Relaxed structures from a DFT study of gaseous CH2NMe2; name: dimethylaminomethyl radical

They can include metastable forms and fragments. An ion may have rearranged or come apart. Learned potentials proposed many of the starting structures.

The neutral form of the molecule with SMILES [CH2]N(C)C (3 C, 8 H and 1 N atoms, doublet), relaxed in ωB97X-D3(BJ):
12
pbc="F F F"
C -1.194 0.869 0.312
N -0.12 0.002 0.285
C -0.291 -1.237 -0.444
C 1.199 0.589 0.171
H -1.038 1.825 0.797
H -2.181 0.425 0.325
H -0.244 -1.083 -1.533
H -1.261 -1.673 -0.2
H 0.49 -1.945 -0.158
H 1.279 1.439 0.85
H 1.406 0.939 -0.851
H 1.956 -0.149 0.447

The cation of the molecule with SMILES [CH2]N(C)C (3 C, 8 H and 1 N atoms, charge +1, singlet), relaxed in ωB97X-D3(BJ):
12
pbc="F F F"
C 1.378 -0.553 0.014
N 0.2 -0.08 0.002
C -0.07 1.363 0.124
C -0.991 -0.938 -0.135
H 1.53 -1.623 -0.081
H 2.226 0.115 0.12
H -0.691 1.523 1.005
H -0.609 1.688 -0.766
H 0.868 1.906 0.218
H -1.535 -0.63 -1.028
H -1.62 -0.793 0.743
H -0.687 -1.979 -0.217

The anion of the molecule with SMILES [CH2]N(C)C (3 C, 8 H and 1 N atoms, charge -1, singlet), relaxed in ωB97X-D3(BJ):
12
pbc="F F F"
C -1.191 0.945 0.096
N -0.121 -0.047 0.424
C -0.266 -1.215 -0.407
C 1.176 0.54 0.196
H -1.068 1.78 0.81
H -2.15 0.462 0.357
H -0.239 -0.952 -1.487
H -1.233 -1.69 -0.212
H 0.528 -1.945 -0.192
H 1.31 1.407 0.853
H 1.282 0.9 -0.851
H 1.973 -0.185 0.412

The neutral form of the molecule with SMILES [CH]N(C)C (3 C, 7 H and 1 N atoms, singlet), relaxed in ωB97X-D3(BJ):
11
pbc="F F F"
C -0.018 1.648 -0.543
N 0.039 0.415 -0.126
C 1.301 -0.136 0.368
C -1.066 -0.549 -0.086
H -1.065 1.82 -0.861
H 1.186 -0.461 1.407
H 1.595 -0.999 -0.236
H 2.055 0.643 0.301
H -1.231 -0.888 0.941
H -1.969 -0.073 -0.462
H -0.827 -1.42 -0.702

The cation of the molecule with SMILES [CH]N(C)C (3 C, 7 H and 1 N atoms, charge +1, doublet), relaxed in ωB97X-D3(BJ):
11
pbc="F F F"
C -0.118 1.535 -0.531
N 0.022 0.368 -0.116
C 1.336 -0.127 0.373
C -1.104 -0.608 -0.076
H -0.969 2.091 -0.923
H 1.209 -0.437 1.41
H 1.621 -0.978 -0.244
H 2.07 0.671 0.296
H -1.235 -0.918 0.961
H -2.009 -0.138 -0.454
H -0.824 -1.46 -0.696
